Relaxed crystal structures

K2Cu3Ge4SiO14 (P-1), relaxed in r2SCAN+U:
{"group": "P-1", "cell": {"a": 6.172, "b": 7.118, "c": 7.78, "alpha": 82.08, "beta": 70.83, "gamma": 81.03}, "sites": [["K", "2i", 0.2728, 0.5138, 0.8402], ["Cu", "1a", 0, 0, 0], ["Cu", "2i", 0.3472, 0.0312, 0.6748], ["Si", "1d", 0.5, 0, 0], ["Ge", "2i", 0.1725, 0.7322, 0.2979], ["Ge", "2i", 0.2157, 0.2585, 0.3145], ["O", "2i", 0.059, 0.1917, 0.7852], ["O", "2i", 0.0778, 0.7324, 0.5409], ["O", "2i", 0.2445, 0.1636, 0.1135], ["O", "2i", 0.2662, 0.4972, 0.2333], ["O", "2i", 0.3226, 0.8995, 0.9115], ["O", "2i", 0.4053, 0.1672, 0.4365], ["O", "2i", 0.43, 0.833, 0.2061]]}
